Relaxed surfaces of CuAlTe2 (P-4m2)

Miller indices refer to the conventional cell with roughly a = 4.2 Å, c = 6.0 Å. A slab's termination, or an adsorbate's site, needn't be the most stable one. Unless it was free, the lattice is the bulk crystal's, which may come from another functional.

A (001) slab (6 Al, 6 Cu and 12 Te atoms), relaxed in r2SCAN+rVV10:
24
Lattice="5.9805 0 0 0 5.9805 0 0 0 32.3798" pbc="T T F"
Cu 0 0 8.498
Te 1.692 1.692 8.526
Te 4.288 4.288 8.526
Al 2.99 0 10.132
Al 0 2.99 10.132
Te 4.506 1.474 11.736
Te 1.474 4.506 11.736
Cu 2.99 2.99 13.135
Cu 0 0 13.207
Te 1.507 1.507 14.609
Te 4.474 4.474 14.609
Al 2.99 0 16.19
Al 0 2.99 16.19
Te 4.497 1.483 17.771
Te 1.483 4.497 17.771
Cu 0 0 19.245
Cu 2.99 2.99 19.173
Te 1.516 1.516 20.644
Te 4.465 4.465 20.644
Al 2.99 0 22.248
Al 0 2.99 22.248
Te 4.683 1.298 23.854
Cu 2.99 2.99 23.882
Te 1.298 4.683 23.854

A (100) slab (8 Al, 8 Cu and 16 Te atoms), relaxed in r2SCAN+rVV10:
32
Lattice="4.2288 0 0 0 12.0799 0 0 0 31.1754" pbc="T T F"
Te 0 4.505 6.787
Al 2.114 4.304 8.331
Te 2.114 7.291 9.076
Te 2.114 1.703 9.226
Cu 0 5.713 9.151
Cu 0 0.537 9.891
Al 2.114 8.808 11.194
Te 0 10.46 11.195
Al 2.114 2.889 11.548
Te 0 4.49 11.458
Te 2.114 7.416 13.444
Cu 0 11.846 13.371
Cu 0 5.994 13.521
Te 2.114 1.23 13.553
Al 2.114 2.896 15.605
Te 0 4.48 15.593
Al 2.114 8.936 15.57
Te 0 10.52 15.582
Te 2.114 7.27 17.623
Te 2.114 1.376 17.731
Cu 0 12.034 17.655
Cu 0 5.806 17.805
Al 2.114 8.929 19.628
Te 0 10.53 19.717
Al 2.114 2.768 19.982
Te 0 4.42 19.98
Cu 0 6.577 21.284
Te 2.114 7.743 21.949
Cu 0 11.753 22.025
Te 2.114 1.251 22.099
Al 2.114 10.344 22.845
Te 0 10.544 24.389

A (112) slab (7 Al, 7 Cu and 14 Te atoms), relaxed in r2SCAN+rVV10:
28
Lattice="5.9805 0 0 0 8.4998 0 0 0 27.1096" pbc="T T F"
Te 1.524 4.44 6.811
Te 1.405 0.133 7.114
Cu 2.585 6.496 7.785
Al 2.436 2.383 7.946
Cu 0.36 4.206 9.073
Te 4.594 6.267 9.265
Al 0.003 8.486 9.305
Te 4.616 2.261 9.384
Cu 3.049 2.211 11.406
Te 1.547 4.289 11.38
Al 3.078 6.441 11.419
Te 1.56 0.114 11.458
Te 4.541 2.145 13.497
Cu 0.094 0.084 13.555
Al 0.033 4.334 13.555
Te 4.541 6.523 13.612
Te 1.56 0.054 15.652
Al 3.078 2.227 15.691
Te 1.547 4.379 15.729
Cu 3.049 6.457 15.704
Te 4.616 6.407 17.726
Al 0.003 0.182 17.805
Te 4.594 2.401 17.845
Cu 0.36 4.462 18.037
Al 2.436 6.285 19.163
Cu 2.585 2.172 19.324
Te 1.405 0.035 19.995
Te 1.524 4.228 20.298

A (113) slab (14 Al, 14 Cu and 28 Te atoms), relaxed in r2SCAN+rVV10 with the first 22 atoms held:
56
Lattice="11.2204 0 0 -3.1876 11.5284 0 0 0 25.9504" pbc="T T F"
Te 8.01 0.664 10.828
Te 6.416 6.428 10.828
Al 8.862 5.553 11.305
Al 7.268 11.317 11.305
Te 0.883 1.795 11.782
Te -0.711 7.56 11.782
Cu 3.251 0.899 12.14
Cu 1.658 6.663 12.14
Te 4.823 2.885 12.498
Te 3.229 8.649 12.498
Al 7.268 2.01 12.975
Al 5.674 7.774 12.975
Te 8.916 4.016 13.452
Te 7.322 9.781 13.452
Cu 0.064 3.12 13.81
Cu -1.53 8.884 13.81
Te 1.635 5.106 14.169
Te 0.041 10.87 14.169
Al 4.08 4.231 14.645
Al 2.486 9.995 14.645
Te 7.322 0.473 15.122
Te 5.728 6.238 15.122
Te 1.754 2.433 7.448
Te -0.026 7.865 7.478
Te 4.031 9.073 8.009
Te 5.815 3.27 8.075
Cu 0.616 0.439 8.165
Al 2.214 7.429 8.605
Al 3.946 1.729 8.71
Te 9.619 4.418 9.069
Te 7.963 9.895 9.188
Cu 5.969 8.307 9.285
Cu 7.859 2.661 9.358
Al -0.752 9.084 9.608
Al 0.741 3.464 9.689
Te 0.946 11.087 10.143
Te 2.574 5.346 10.152
Cu 4.952 4.248 10.291
Cu 3.364 10.042 10.305
Cu 8.088 5.141 15.644
Cu 6.503 10.887 15.659
Te -0.034 1.511 15.787
Te -1.616 7.291 15.818
Al 2.511 0.867 16.253
Al 0.859 6.407 16.351
Cu 6.454 2.282 16.593
Cu 5.112 8.06 16.67
Te 2.594 8.393 16.753
Te 4.035 2.881 16.882
Al -0.878 3.466 17.32
Al -2.492 9.265 17.275
Cu 1.002 9.858 17.806
Te 7.916 3.847 17.856
Te 6.355 9.724 17.96
Te 0.816 4.982 18.472
Te -0.98 11.011 18.516

A (113) slab (14 Al, 14 Cu and 28 Te atoms), relaxed in r2SCAN+rVV10:
56
Lattice="5.9805 0 0 0 21.6292 0 0 0 25.9504" pbc="T T F"
Te 4.229 2.371 7.495
Te 1.469 12.866 7.473
Te 4.494 6.528 8.027
Te 1.475 17.135 7.966
Cu 5.845 0.74 8.221
Al 2.494 14.898 8.587
Al 5.348 4.34 8.87
Te 4.407 10.427 9.043
Cu 2.721 18.749 9.323
Te 1.617 21.078 9.266
Cu 5.662 8.277 9.387
Al 0.016 12.437 9.552
Al 2.955 1.686 9.698
Te 4.62 14.678 10.102
Te 1.599 3.91 10.181
Cu 0.349 16.656 10.219
Cu 3.419 5.843 10.25
Te 1.679 7.834 10.813
Te 4.666 18.638 10.849
Al 3.071 10.053 11.242
Al 0.025 20.849 11.399
Te 1.522 12.143 11.741
Te 4.524 1.374 11.812
Cu 3.061 14.167 12.061
Cu 0.068 3.414 12.166
Te 4.572 5.458 12.535
Te 1.592 16.241 12.454
Al 0.185 7.54 12.975
Al 3.105 18.355 12.975
Te 4.572 9.623 13.415
Te 1.592 20.469 13.496
Cu 0.068 11.666 13.784
Cu 3.061 0.914 13.89
Te 4.524 13.706 14.138
Te 1.522 2.938 14.209
Al 0.025 15.861 14.552
Al 3.071 5.027 14.708
Te 1.679 7.247 15.138
Te 4.666 18.072 15.101
Cu 3.419 9.238 15.7
Cu 0.349 20.054 15.732
Te 4.62 0.403 15.848
Te 1.599 11.17 15.77
Al 2.955 13.395 16.253
Al 0.016 2.644 16.399
Cu 5.662 6.804 16.563
Cu 2.721 17.961 16.628
Te 1.617 15.632 16.684
Te 4.407 4.654 16.908
Al 5.348 10.741 17.08
Al 2.494 0.183 17.363
Cu 5.845 14.341 17.729
Te 4.494 8.553 17.923
Te 1.475 19.575 17.985
Te 1.469 2.215 18.477
Te 4.229 12.709 18.455

A (001) slab (8 Al, 8 Cu and 16 Te atoms), relaxed in r2SCAN+rVV10 with the first 10 atoms held:
32
Lattice="5.9805 0 0 0 5.9805 0 0 0 38.4198" pbc="T T F"
Al 2.99 0 16.19
Al 0 2.99 16.19
Te 4.485 1.495 17.771
Te 1.495 4.485 17.771
Cu 0 0 19.21
Cu 2.99 2.99 19.21
Te 1.495 1.495 20.648
Te 4.485 4.485 20.648
Al 2.99 0 22.23
Al 0 2.99 22.23
Cu 0 0 8.498
Te 1.692 1.692 8.526
Te 4.288 4.288 8.526
Al 2.99 0 10.132
Al 0 2.99 10.132
Te 4.506 1.474 11.736
Te 1.474 4.506 11.736
Cu 2.99 2.99 13.135
Cu 0 0 13.207
Te 1.507 1.507 14.609
Te 4.474 4.474 14.609
Te 4.497 1.483 23.811
Te 1.483 4.497 23.811
Cu 2.99 2.99 25.213
Cu 0 0 25.285
Te 1.516 1.516 26.684
Te 4.465 4.465 26.684
Al 2.99 0 28.288
Al 0 2.99 28.288
Te 4.683 1.298 29.893
Cu 2.99 2.99 29.922
Te 1.298 4.683 29.893
